Relaxed structures from a DFT study of B on Ga's site at the I1 stacking fault on (0001) in GaN (P63mc)

They can include metastable forms and reference structures, such as a clean host or a free molecule. Learned potentials proposed many of the starting structures, and made any amorphous part.

A guest at one site (BGa107N108), relaxed in r2SCAN:
216
Lattice="9.551 -5.5143 0 0 11.0286 0 -1.5918 0.9191 23.3344" pbc="T T T"
Ga 4.775 -2.758 0.002
Ga 7.958 -2.757 -0.002
Ga 3.183 -0.002 -0.001
Ga 6.367 -0.001 0.003
Ga 9.549 0 -0.002
Ga 4.776 2.757 -0.001
Ga 7.959 2.757 0.002
Ga 3.184 5.515 -0.001
Ga 6.367 5.514 0.002
Ga 1.591 8.271 0.002
Ga -0.001 11.027 -0.001
N 4.775 -2.758 1.959
N 7.958 -2.756 1.953
N 3.183 -0.002 1.954
N 6.367 0 1.961
N 1.591 2.757 1.952
N 4.776 2.758 1.954
N 7.959 2.757 1.959
N -0.002 5.514 1.953
N 3.185 5.514 1.954
N 6.367 5.514 1.96
N 1.591 8.271 1.96
N 0 11.026 1.954
Ga 6.368 -3.675 2.602
Ga 1.591 -0.918 2.603
Ga 4.773 -0.919 2.602
Ga 7.96 -0.92 2.603
Ga -0.002 1.837 2.591
Ga 3.185 1.837 2.592
Ga 6.366 1.839 2.602
Ga 1.591 4.597 2.591
Ga 4.774 4.594 2.603
Ga 7.961 4.595 2.602
Ga -0.001 7.35 2.602
Ga 3.184 7.35 2.602
N -0.002 1.837 4.542
N 3.184 1.837 4.542
N 1.591 4.596 4.542
N 6.371 -3.674 4.559
N 1.591 -0.915 4.561
N 4.771 -0.918 4.559
N 7.963 -0.922 4.561
N 6.363 1.841 4.559
N 4.771 4.593 4.561
N 7.963 4.597 4.559
N -0.001 7.347 4.559
N 3.184 7.347 4.559
Ga 4.775 -2.758 5.198
Ga 7.969 -2.762 5.205
Ga 0.001 0.01 5.205
Ga 3.182 0.01 5.205
Ga 6.368 -0.001 5.194
Ga 1.591 2.757 5.171
Ga 4.765 2.753 5.205
Ga 7.959 2.757 5.198
Ga 0.008 5.507 5.205
Ga 3.175 5.507 5.205
Ga 6.366 5.514 5.194
Ga 1.591 8.272 5.194
N 6.367 -0.001 7.147
N 1.591 2.757 7.103
N 6.367 5.514 7.147
N 1.591 8.271 7.146
N 4.775 -2.758 7.155
N 7.982 -2.765 7.167
N 0.005 0.023 7.167
N 3.178 0.023 7.167
N 4.752 2.749 7.167
N 7.959 2.757 7.155
N 0.018 5.498 7.167
N 3.165 5.498 7.167
Ga 6.378 -3.674 7.787
Ga 1.591 -0.92 7.787
Ga 4.768 -0.911 7.787
Ga 7.958 -0.919 7.787
Ga 6.356 1.84 7.787
Ga 0.048 1.866 7.833
Ga 3.135 1.866 7.833
Ga 1.591 4.539 7.833
Ga 4.776 4.595 7.787
Ga 7.966 4.603 7.787
Ga 0.003 7.342 7.787
Ga 3.18 7.342 7.787
N 6.409 -3.663 9.739
N 4.742 -0.89 9.738
N 7.952 -0.915 9.734
N 6.325 1.852 9.738
N 4.782 4.599 9.734
N 7.992 4.625 9.738
N 0.009 7.309 9.738
N 3.174 7.308 9.738
N 1.591 10.101 9.734
N 0.23 1.971 9.818
N 2.953 1.971 9.818
N 1.591 4.329 9.818
Ga 4.775 -2.758 10.363
Ga 8.033 -2.748 10.37
Ga 6.358 0.005 10.369
Ga 0.045 0.058 10.37
Ga 3.138 0.059 10.37
B 1.591 2.757 10.371
Ga 4.701 2.767 10.37
Ga 7.959 2.757 10.363
Ga 0.028 5.445 10.37
Ga 3.155 5.445 10.37
Ga 6.376 5.519 10.369
Ga 1.591 8.261 10.369
N 1.591 2.757 12.039
N 4.775 -2.758 12.314
N 7.964 -2.762 12.315
N -0.001 0.006 12.315
N 3.184 0.006 12.315
N 6.369 -0.002 12.319
N 4.77 2.753 12.315
N 7.959 2.757 12.314
N 0.006 5.512 12.315
N 3.177 5.512 12.315
N 6.365 5.513 12.319
N 1.591 8.274 12.319
Ga 1.591 0.957 12.889
Ga 0.032 3.657 12.889
Ga 3.15 3.657 12.889
Ga 3.183 -1.832 12.953
Ga 6.372 -1.841 12.953
Ga 4.778 0.917 12.956
Ga 7.964 0.915 12.953
Ga 6.361 3.673 12.953
Ga 1.591 6.436 12.956
Ga 4.77 6.429 12.953
Ga 7.956 6.431 12.956
Ga 0 9.196 12.953
N 3.183 -1.836 14.905
N 6.369 -1.84 14.905
N 1.591 0.938 14.86
N 4.777 0.918 14.906
N 7.961 0.917 14.905
N 0.016 3.666 14.86
N 3.166 3.666 14.86
N 6.364 3.675 14.905
N 1.591 6.435 14.906
N 4.773 6.431 14.905
N 7.957 6.432 14.906
N 0 9.193 14.905
Ga 4.775 -2.758 15.545
Ga 7.969 -2.755 15.529
Ga 0.007 0.007 15.529
Ga 3.176 0.007 15.529
Ga 6.368 -0.001 15.545
Ga 1.591 2.757 15.541
Ga 4.765 2.759 15.529
Ga 7.959 2.757 15.545
Ga 0.003 5.504 15.529
Ga 3.18 5.504 15.529
Ga 6.366 5.513 15.545
Ga 1.591 8.272 15.545
N 4.775 -2.758 17.499
N 7.963 -2.755 17.488
N 0.004 0.002 17.488
N 3.179 0.002 17.488
N 6.366 0 17.499
N 1.591 2.757 17.494
N 4.771 2.759 17.488
N 7.959 2.757 17.499
N 0 5.509 17.488
N 3.183 5.509 17.488
N 6.368 5.514 17.499
N 1.591 8.27 17.499
Ga 7.962 -4.594 18.133
Ga 3.183 -1.836 18.136
Ga 6.369 -1.839 18.136
Ga 1.591 0.919 18.139
Ga 4.772 0.92 18.133
Ga 7.961 0.917 18.136
Ga 0 3.675 18.139
Ga 3.183 3.675 18.139
Ga 6.365 3.675 18.136
Ga 1.591 6.43 18.133
Ga 4.773 6.431 18.136
Ga 0 9.192 18.136
N 7.959 -4.596 20.09
N 3.183 -1.837 20.093
N 6.368 -1.839 20.092
N 1.592 0.919 20.094
N 4.774 0.919 20.09
N 7.96 0.918 20.092
N 0 3.675 20.094
N 3.183 3.675 20.094
N 6.366 3.675 20.093
N 1.592 6.432 20.09
N 4.774 6.432 20.092
N -0.001 9.191 20.092
Ga 7.959 -2.758 20.735
Ga -0.001 0 20.736
Ga 3.184 0 20.737
Ga 6.366 0 20.733
Ga 1.592 2.757 20.737
Ga 4.775 2.756 20.737
Ga 7.959 2.757 20.735
Ga 0 5.514 20.735
Ga 3.183 5.514 20.736
Ga 6.367 5.514 20.734
Ga 1.591 8.271 20.734
Ga 4.775 8.271 20.735
N 7.958 -2.758 22.691
N 3.184 -0.001 22.693
N 6.366 0 22.689
N 1.592 2.756 22.692
N 4.776 2.756 22.693
N 7.959 2.758 22.691
N 0 5.515 22.691
N 3.184 5.514 22.691
N 6.366 5.514 22.691
N 1.591 8.272 22.691
N 4.774 8.271 22.691
N 0 11.027 22.691
Ga -0.001 3.676 23.332

A guest at one site (BGa107N108), relaxed in r2SCAN:
216
Lattice="9.551 -5.5143 0 0 11.0286 0 -1.5918 0.9191 23.3344" pbc="T T T"
N 4.775 -2.758 1.95
N 7.959 -2.757 1.948
N 0 0 1.948
N 3.184 0 1.949
N 6.367 0 1.95
N 1.592 2.757 1.948
N 7.959 2.757 1.948
N 0 5.514 1.949
N 3.184 5.514 1.948
N 6.367 5.515 1.949
N 4.777 2.757 1.95
N 1.592 8.27 1.95
Ga 6.367 -3.676 2.593
Ga 1.592 -0.919 2.591
Ga 4.776 -0.919 2.592
Ga 7.959 -0.919 2.593
Ga 0 1.838 2.59
Ga 3.184 1.838 2.591
Ga 6.368 1.838 2.594
Ga 1.592 4.595 2.59
Ga 4.776 4.596 2.593
Ga 7.959 4.595 2.59
Ga 0 7.352 2.593
Ga 3.184 7.351 2.594
N 6.366 -3.676 4.55
N 1.592 -0.92 4.546
N 4.775 -0.919 4.546
N 7.958 -0.918 4.55
N 0 1.838 4.545
N 3.184 1.838 4.546
N 1.592 4.594 4.546
N 4.777 4.596 4.55
N 7.96 4.596 4.546
N 0 7.351 4.55
N 6.369 1.838 4.55
N 3.184 7.351 4.55
Ga 4.775 -2.755 5.193
Ga 7.96 -2.757 5.19
Ga 0.001 0 5.188
Ga 3.183 0 5.189
Ga 6.365 -0.001 5.193
Ga 1.592 2.756 5.188
Ga 4.775 2.757 5.19
Ga 7.961 2.76 5.193
Ga 0.002 5.512 5.193
Ga 3.182 5.512 5.193
Ga 6.371 5.514 5.193
Ga 1.592 8.272 5.19
N 7.96 -2.757 7.145
N 0.004 0.002 7.142
N 3.18 0.002 7.142
N 1.592 2.752 7.142
N 4.776 2.757 7.145
N 1.592 8.271 7.145
N 4.772 -2.75 7.15
N 6.359 0 7.15
N 7.963 2.764 7.15
N 0.004 5.507 7.15
N 3.18 5.507 7.15
N 6.376 5.514 7.15
Ga 6.364 -3.673 7.784
Ga 1.592 -0.918 7.788
Ga 4.761 -0.911 7.804
Ga 7.955 -0.918 7.784
Ga 0.001 1.837 7.788
Ga 3.183 1.837 7.788
Ga 6.371 1.842 7.784
Ga 1.592 4.578 7.804
Ga 4.781 4.596 7.784
Ga 7.974 4.604 7.804
Ga 0.002 7.348 7.784
Ga 3.182 7.348 7.784
N 6.357 -3.666 9.737
N 7.945 -0.915 9.737
N -0.004 1.84 9.74
N 3.188 1.84 9.74
N 6.378 1.848 9.737
N 4.79 4.599 9.737
N 0.004 7.338 9.737
N 3.181 7.338 9.737
N 1.592 10.105 9.74
N 4.74 -0.898 9.772
N 1.592 4.553 9.772
N 7.996 4.616 9.772
Ga 7.951 -2.753 10.368
Ga 0.047 0.027 10.431
Ga 3.138 0.027 10.431
Ga 6.354 0.01 10.378
Ga 1.592 2.703 10.431
Ga 4.784 2.762 10.368
Ga 7.975 2.764 10.378
Ga -0.002 5.497 10.378
Ga 3.186 5.497 10.378
Ga 6.381 5.524 10.378
Ga 1.592 8.262 10.368
Ga 4.76 8.278 10.378
N 7.949 -2.751 12.317
N 4.738 -2.729 12.331
N 6.325 0.018 12.331
N 4.786 2.763 12.317
N 7.997 2.785 12.331
N 0.006 5.468 12.331
N 3.178 5.468 12.331
N 6.41 5.532 12.331
N 1.592 8.26 12.317
N 0.228 0.131 12.417
N 2.956 0.131 12.417
N 1.592 2.494 12.417
Ga 8.032 -4.578 12.968
Ga 3.132 -1.784 12.968
Ga 6.354 -1.831 12.962
B 1.592 0.919 12.969
Ga 4.703 0.937 12.968
Ga 7.959 0.919 12.963
Ga 0.021 3.604 12.968
Ga 3.163 3.604 12.968
Ga 6.38 3.684 12.962
Ga 1.592 6.418 12.962
Ga 4.776 6.433 12.963
Ga 0.052 9.245 12.968
N 1.592 0.919 14.641
N 7.964 -4.59 14.91
N 6.364 -1.836 14.91
N 4.771 0.924 14.91
N 7.959 0.919 14.911
N -0.002 3.669 14.91
N 3.186 3.669 14.91
N 6.371 3.678 14.91
N 1.592 6.429 14.91
N 4.776 6.433 14.911
N 0.007 9.192 14.91
N 3.177 9.192 14.91
Ga 4.77 -2.754 15.545
Ga 0.033 0.019 15.48
Ga 3.151 0.019 15.48
Ga 6.362 0.003 15.545
Ga 1.592 2.719 15.48
Ga 7.965 2.761 15.545
Ga 0.001 5.508 15.545
Ga 3.183 5.508 15.545
Ga 6.373 5.517 15.545
Ga 7.955 -2.755 15.55
Ga 4.78 2.76 15.55
Ga 1.592 8.266 15.55
N 4.773 -2.756 17.497
N 7.957 -2.756 17.498
N 0.016 0.009 17.452
N 3.168 0.009 17.452
N 6.365 0.001 17.497
N 1.592 2.738 17.452
N 4.778 2.758 17.498
N 7.962 2.759 17.497
N 0.001 5.511 17.497
N 3.183 5.511 17.497
N 6.37 5.515 17.497
N 1.592 8.268 17.498
Ga 7.97 -4.598 18.121
Ga 3.181 -1.828 18.121
Ga 6.366 -1.837 18.138
Ga 1.592 0.919 18.133
Ga 4.765 0.916 18.121
Ga 7.959 0.919 18.137
Ga 0.007 3.668 18.121
Ga 3.177 3.668 18.121
Ga 6.369 3.677 18.139
Ga 1.592 6.431 18.139
Ga 4.776 6.433 18.137
Ga 0.003 9.2 18.121
N 7.964 -4.598 20.08
N 3.184 -1.833 20.08
N 6.368 -1.839 20.091
N 1.592 0.919 20.085
N 4.771 0.916 20.08
N 7.959 0.919 20.091
N 0.004 3.673 20.08
N 3.18 3.673 20.08
N 6.367 3.676 20.091
N 1.592 6.434 20.091
N 4.776 6.433 20.091
N 0 9.195 20.08
Ga 4.774 -2.756 20.729
Ga 7.962 -2.759 20.725
Ga 0.001 0 20.731
Ga 3.183 0 20.731
Ga 6.365 0.001 20.729
Ga 1.592 2.756 20.731
Ga 4.773 2.755 20.725
Ga 7.962 2.758 20.729
Ga 0 5.512 20.729
Ga 3.184 5.512 20.729
Ga 6.37 5.515 20.729
Ga 1.592 8.275 20.725
N 4.774 -2.757 22.685
N 7.96 -2.758 22.682
N 0.001 0 22.686
N 3.184 0 22.686
N 6.366 0.001 22.685
N 1.592 2.757 22.686
N 4.775 2.757 22.682
N 7.961 2.757 22.685
N 0 5.513 22.685
N 3.184 5.513 22.685
N 6.368 5.515 22.685
N 1.592 8.272 22.682
Ga 3.183 -1.838 23.328
Ga 6.367 -1.838 23.326
Ga -1.591 0.919 23.327
Ga 1.592 0.919 23.329
Ga 4.776 0.92 23.328
Ga 0 3.676 23.327
Ga 3.185 3.676 23.329
Ga 6.368 3.676 23.326
Ga -1.592 6.433 23.327
Ga 1.592 6.433 23.326
Ga 4.776 6.433 23.327
Ga 0.001 9.19 23.329

A guest at one site (BGa107N108), relaxed in r2SCAN:
216
Lattice="9.551 -5.5143 0 0 11.0286 0 -1.5918 0.9191 23.3344" pbc="T T T"
Ga 4.776 -2.755 0.008
Ga 7.961 -2.759 0.008
Ga 0.001 0.001 0.009
Ga 3.184 -0.002 -0.002
Ga 6.366 0.001 0.009
Ga 1.59 2.758 -0.002
Ga 4.777 2.758 -0.002
Ga 7.958 2.756 0.008
Ga 0.002 5.514 0.008
Ga 3.184 5.513 0.009
Ga 6.365 5.514 0.008
Ga 1.591 8.273 0.008
N 3.184 -0.001 1.949
N 1.591 2.758 1.949
N 4.776 2.758 1.949
N 4.776 -2.753 1.965
N 7.963 -2.76 1.965
N 0.003 0.002 1.968
N 6.364 0.002 1.968
N 7.956 2.754 1.965
N 0.005 5.513 1.965
N 3.184 5.51 1.968
N 6.363 5.513 1.965
N 1.591 8.276 1.965
Ga 6.367 -3.676 2.605
Ga 1.6 -0.913 2.612
Ga 4.767 -0.913 2.612
Ga 7.959 -0.919 2.6
Ga 0.01 1.842 2.612
Ga 3.184 1.838 2.579
Ga 6.358 1.842 2.612
Ga 1.593 4.585 2.612
Ga 4.774 4.585 2.612
Ga 7.959 4.595 2.6
Ga 0 7.352 2.605
Ga 3.184 7.352 2.6
N 3.184 1.838 4.512
N 6.367 -3.676 4.562
N 1.61 -0.903 4.573
N 4.758 -0.903 4.573
N 7.96 -0.92 4.553
N 0.023 1.845 4.573
N 6.344 1.845 4.573
N 1.597 4.572 4.573
N 4.77 4.572 4.573
N 7.958 4.595 4.553
N 0 7.352 4.562
N 3.184 7.354 4.553
Ga 7.971 -2.76 5.195
Ga 4.772 -2.746 5.194
Ga 6.369 -0.001 5.191
Ga 3.184 0.055 5.241
Ga 1.639 2.73 5.241
Ga 4.728 2.73 5.241
Ga 7.948 2.755 5.194
Ga 0.008 5.506 5.194
Ga 3.184 5.516 5.191
Ga 6.36 5.506 5.195
Ga 1.595 8.282 5.194
Ga -0.002 11.028 5.191
N 8.003 -2.773 7.146
N 4.767 -2.711 7.146
N 6.379 -0.007 7.137
N 7.915 2.742 7.146
N 0.035 5.484 7.146
N 3.184 5.528 7.137
N 6.332 5.484 7.146
N 1.6 8.317 7.146
N -0.012 11.022 7.137
N 3.184 0.265 7.225
N 1.822 2.625 7.225
N 4.546 2.625 7.225
Ga 6.367 -3.676 7.772
Ga 7.971 -0.926 7.779
Ga 1.613 -0.847 7.778
Ga 4.754 -0.848 7.778
Ga 0.073 1.821 7.778
B 3.184 1.838 7.778
Ga 6.295 1.821 7.778
Ga 1.643 4.541 7.778
Ga 4.724 4.541 7.778
Ga 7.947 4.588 7.779
Ga 0 7.352 7.772
Ga 3.184 7.366 7.779
N 3.184 1.838 9.449
N 6.367 -3.676 9.72
N 1.589 -0.912 9.722
N 4.778 -0.912 9.722
N 7.964 -0.922 9.727
N 0.005 1.832 9.722
N 6.362 1.832 9.722
N 1.6 4.594 9.722
N 4.768 4.594 9.722
N 7.955 4.593 9.727
N 0 7.352 9.72
N 3.184 7.357 9.727
Ga 3.184 0.038 10.288
Ga 1.625 2.738 10.288
Ga 4.743 2.738 10.288
Ga 7.966 -2.762 10.355
Ga 4.777 -2.749 10.355
Ga 6.372 -0.003 10.363
Ga 7.953 2.752 10.355
Ga 0.008 5.511 10.355
Ga 3.184 5.52 10.363
Ga 6.36 5.511 10.355
Ga 1.591 8.279 10.355
Ga -0.005 11.026 10.363
N 4.777 -2.752 12.31
N 7.963 -2.762 12.31
N 3.184 0.021 12.261
N 6.371 -0.002 12.314
N 1.61 2.747 12.261
N 4.757 2.747 12.261
N 7.955 2.753 12.31
N 0.006 5.513 12.31
N 3.184 5.518 12.314
N 6.362 5.513 12.31
N 1.59 8.277 12.31
N -0.003 11.027 12.314
Ga 3.184 -1.821 12.932
Ga 1.594 0.92 12.937
Ga 4.773 0.92 12.937
Ga 0.015 3.668 12.932
Ga 3.184 3.673 12.937
Ga 6.353 3.668 12.932
Ga 6.372 -1.839 12.955
Ga 7.963 0.915 12.955
Ga 1.593 6.438 12.955
Ga 4.774 6.438 12.955
Ga 7.956 6.43 12.955
Ga -0.005 9.189 12.955
N 3.184 -1.831 14.892
N 6.369 -1.839 14.907
N 1.593 0.92 14.895
N 4.774 0.92 14.895
N 7.961 0.917 14.907
N 0.006 3.673 14.892
N 3.184 3.675 14.895
N 6.361 3.672 14.892
N 1.593 6.435 14.907
N 4.775 6.435 14.907
N 7.958 6.432 14.907
N -0.002 9.19 14.907
Ga 4.774 -2.754 15.543
Ga 7.963 -2.757 15.543
Ga 0.001 0.001 15.544
Ga 3.184 0.003 15.543
Ga 6.366 0.001 15.544
Ga 1.594 2.756 15.543
Ga 4.773 2.756 15.543
Ga 7.955 2.757 15.543
Ga 0.002 5.511 15.543
Ga 3.184 5.513 15.544
Ga 6.365 5.511 15.543
Ga 1.594 8.275 15.543
N 4.774 -2.756 17.5
N 7.96 -2.757 17.499
N 0.001 0 17.5
N 3.184 0 17.499
N 6.366 0.001 17.499
N 1.593 2.757 17.498
N 4.775 2.757 17.499
N 7.958 2.758 17.5
N 0 5.513 17.499
N 3.184 5.513 17.5
N 6.367 5.513 17.499
N 1.593 8.273 17.499
Ga 7.959 -4.596 18.141
Ga 3.184 -1.838 18.144
Ga 6.367 -1.838 18.142
Ga 1.592 0.919 18.142
Ga 4.776 0.919 18.143
Ga 7.959 0.919 18.142
Ga 0.001 3.676 18.143
Ga 3.184 3.676 18.142
Ga 6.367 3.676 18.144
Ga 1.592 6.434 18.141
Ga 4.776 6.434 18.142
Ga 0 9.19 18.142
N 3.184 -1.838 20.1
N 6.367 -1.838 20.098
N 1.592 0.918 20.098
N 4.776 0.919 20.098
N 7.959 0.919 20.098
N 0 3.676 20.098
N 3.184 3.676 20.098
N 6.368 3.676 20.1
N 1.592 6.434 20.097
N 4.776 6.434 20.098
N 7.958 6.433 20.097
N 0 9.19 20.098
Ga 4.776 -2.757 20.743
Ga 7.958 -2.758 20.74
Ga 3.185 0 20.741
Ga 6.368 0 20.744
Ga 1.592 2.757 20.739
Ga 4.776 2.756 20.741
Ga 7.959 2.757 20.743
Ga 0 5.515 20.74
Ga 3.184 5.516 20.74
Ga 6.367 5.514 20.744
Ga 1.592 8.271 20.744
Ga -0.001 11.028 20.74
N 4.776 -2.757 22.7
N 7.958 -2.759 22.695
N 3.185 0 22.696
N 6.368 0 22.701
N 1.592 2.757 22.693
N 4.777 2.756 22.696
N 7.959 2.757 22.7
N 0.001 5.516 22.695
N 3.183 5.516 22.695
N 6.367 5.514 22.701
N 1.592 8.272 22.701
N -0.002 11.028 22.695

A guest at one site (BGa107N108), relaxed in r2SCAN:
216
Lattice="9.551 -5.5143 0 0 11.0286 0 -1.5918 0.9191 23.3344" pbc="T T T"
N 4.776 -2.756 1.943
N 7.96 -2.758 1.943
N 0.001 0 1.941
N 3.184 0 1.944
N 6.367 0 1.94
N 1.593 2.756 1.944
N 4.776 2.757 1.944
N 7.958 2.756 1.943
N 0.001 5.514 1.943
N 3.184 5.513 1.941
N 6.367 5.513 1.943
N 1.592 8.272 1.943
Ga 6.367 -3.677 2.585
Ga 1.592 -0.919 2.586
Ga 4.777 -0.919 2.587
Ga 7.959 -0.919 2.584
Ga 0.001 1.837 2.586
Ga 3.184 1.838 2.587
Ga 6.368 1.837 2.587
Ga 1.593 4.595 2.586
Ga 4.776 4.595 2.586
Ga 7.959 4.595 2.584
Ga 0 7.352 2.585
Ga 3.184 7.352 2.584
N 6.367 -3.677 4.542
N 1.592 -0.92 4.542
N 4.777 -0.92 4.543
N 7.958 -0.919 4.54
N 0 1.837 4.541
N 3.185 1.838 4.542
N 6.368 1.837 4.543
N 1.593 4.595 4.541
N 4.777 4.595 4.542
N 7.959 4.595 4.541
N 0 7.353 4.542
N 3.184 7.353 4.541
Ga 4.776 -2.758 5.186
Ga 7.959 -2.757 5.182
Ga 0 -0.001 5.183
Ga 3.184 -0.001 5.184
Ga 6.368 0 5.187
Ga 1.592 2.757 5.183
Ga 4.777 2.757 5.184
Ga 7.96 2.757 5.186
Ga 0 5.514 5.182
Ga 3.185 5.515 5.183
Ga 6.369 5.514 5.186
Ga 1.592 8.27 5.186
N 4.776 -2.757 7.144
N 7.959 -2.756 7.138
N 0.001 -0.001 7.138
N 3.184 -0.001 7.138
N 6.366 0.001 7.144
N 1.592 2.757 7.138
N 4.777 2.758 7.138
N 7.96 2.757 7.144
N -0.001 5.514 7.138
N 3.185 5.514 7.138
N 6.369 5.515 7.144
N 1.592 8.269 7.144
Ga 6.37 -3.674 7.787
Ga 1.592 -0.919 7.783
Ga 4.773 -0.919 7.787
Ga 7.96 -0.919 7.783
Ga -0.001 1.837 7.778
Ga 3.186 1.837 7.778
Ga 6.366 1.84 7.787
Ga 1.592 4.597 7.778
Ga 4.776 4.595 7.783
Ga 7.962 4.596 7.787
Ga 0 7.349 7.787
Ga 3.185 7.349 7.787
N 6.373 -3.672 9.745
N 1.592 -0.92 9.739
N 4.769 -0.917 9.745
N 7.959 -0.919 9.739
N -0.001 1.837 9.731
N 3.186 1.837 9.731
N 6.363 1.843 9.745
N 1.592 4.597 9.731
N 4.777 4.595 9.739
N 7.966 4.597 9.745
N -0.001 7.345 9.745
N 3.186 7.345 9.745
Ga 4.776 -2.757 10.382
Ga 7.969 -2.753 10.388
Ga 0.009 0.006 10.388
Ga 3.176 0.006 10.388
Ga 6.366 0.001 10.376
Ga 1.592 2.757 10.356
Ga 4.767 2.761 10.388
Ga 7.96 2.757 10.382
Ga 0.002 5.504 10.388
Ga 3.183 5.504 10.388
Ga 6.37 5.515 10.376
Ga 1.592 8.269 10.376
N 4.776 -2.757 12.341
N 6.369 -0.001 12.33
N 1.592 2.757 12.291
N 7.96 2.757 12.341
N 6.366 5.513 12.33
N 1.592 8.273 12.33
N 7.982 -2.751 12.351
N 0.017 0.016 12.351
N 3.167 0.016 12.351
N 4.753 2.763 12.351
N 0.006 5.491 12.351
N 3.178 5.491 12.351
Ga 3.181 -1.827 12.975
Ga 6.379 -1.841 12.975
Ga 4.778 0.918 12.972
Ga 7.968 0.91 12.975
Ga 1.592 0.974 13.021
Ga 0.048 3.648 13.021
Ga 3.136 3.648 13.021
Ga 6.356 3.673 12.975
Ga 1.592 6.436 12.972
Ga 4.768 6.425 12.975
Ga 7.958 6.432 12.972
Ga 0.004 9.202 12.975
N 6.412 -1.854 14.926
N 3.176 -1.793 14.926
N 4.787 0.912 14.918
N 7.995 0.889 14.926
N 6.324 3.66 14.926
N 1.592 6.446 14.918
N 4.74 6.403 14.926
N 7.948 6.426 14.918
N 0.009 9.236 14.926
N 1.592 1.184 15.006
N 0.23 3.543 15.006
N 2.954 3.543 15.006
Ga 4.776 -2.757 15.553
Ga 8.033 -2.774 15.559
Ga 6.38 -0.007 15.558
Ga 0.023 0.071 15.559
Ga 3.162 0.071 15.559
Ga 4.703 2.74 15.559
B 1.592 2.757 15.559
Ga 7.96 2.757 15.553
Ga 0.051 5.459 15.559
Ga 3.133 5.459 15.559
Ga 6.356 5.507 15.558
Ga 1.592 8.285 15.558
N 1.592 2.757 17.231
N 4.776 -2.757 17.502
N 7.965 -2.762 17.502
N -0.001 0.006 17.502
N 3.186 0.006 17.502
N 6.371 -0.002 17.506
N 4.771 2.752 17.502
N 7.96 2.757 17.502
N 0.007 5.512 17.502
N 3.178 5.512 17.502
N 6.364 5.512 17.506
N 1.592 8.275 17.506
Ga 3.184 -1.832 18.137
Ga 6.374 -1.842 18.137
Ga 4.78 0.916 18.142
Ga 7.965 0.915 18.137
Ga 1.592 0.957 18.072
Ga 0.033 3.657 18.072
Ga 3.151 3.657 18.072
Ga 6.362 3.673 18.137
Ga 1.592 6.438 18.142
Ga 4.77 6.429 18.137
Ga 7.956 6.431 18.142
Ga 0.001 9.197 18.137
N 1.592 0.937 20.044
N 0.017 3.666 20.044
N 3.168 3.666 20.044
N 3.184 -1.836 20.09
N 6.37 -1.84 20.09
N 4.778 0.917 20.091
N 7.962 0.917 20.09
N 6.365 3.674 20.09
N 1.592 6.436 20.091
N 4.773 6.431 20.09
N 7.957 6.432 20.091
N 0 9.193 20.09
Ga 4.776 -2.758 20.73
Ga 7.97 -2.755 20.714
Ga 0.008 0.007 20.714
Ga 3.177 0.007 20.714
Ga 6.369 -0.001 20.731
Ga 1.592 2.757 20.725
Ga 4.766 2.759 20.714
Ga 7.96 2.757 20.73
Ga 0.004 5.504 20.714
Ga 3.181 5.504 20.714
Ga 6.366 5.513 20.73
Ga 1.592 8.273 20.73
N 4.776 -2.758 22.684
N 7.964 -2.755 22.673
N 0.005 0.002 22.673
N 3.18 0.002 22.673
N 6.367 0 22.684
N 1.592 2.757 22.678
N 4.772 2.759 22.673
N 7.96 2.757 22.684
N 0.001 5.509 22.673
N 3.184 5.509 22.673
N 6.368 5.514 22.684
N 1.592 8.27 22.684
Ga 3.184 -1.836 23.321
Ga 6.37 -1.84 23.321
Ga -1.589 0.92 23.318
Ga 1.592 0.919 23.324
Ga 4.773 0.92 23.317
Ga 0.001 3.675 23.324
Ga 3.184 3.675 23.324
Ga 6.365 3.675 23.321
Ga -1.589 6.432 23.321
Ga 1.592 6.43 23.318
Ga 4.774 6.431 23.321
Ga 0.001 9.193 23.321
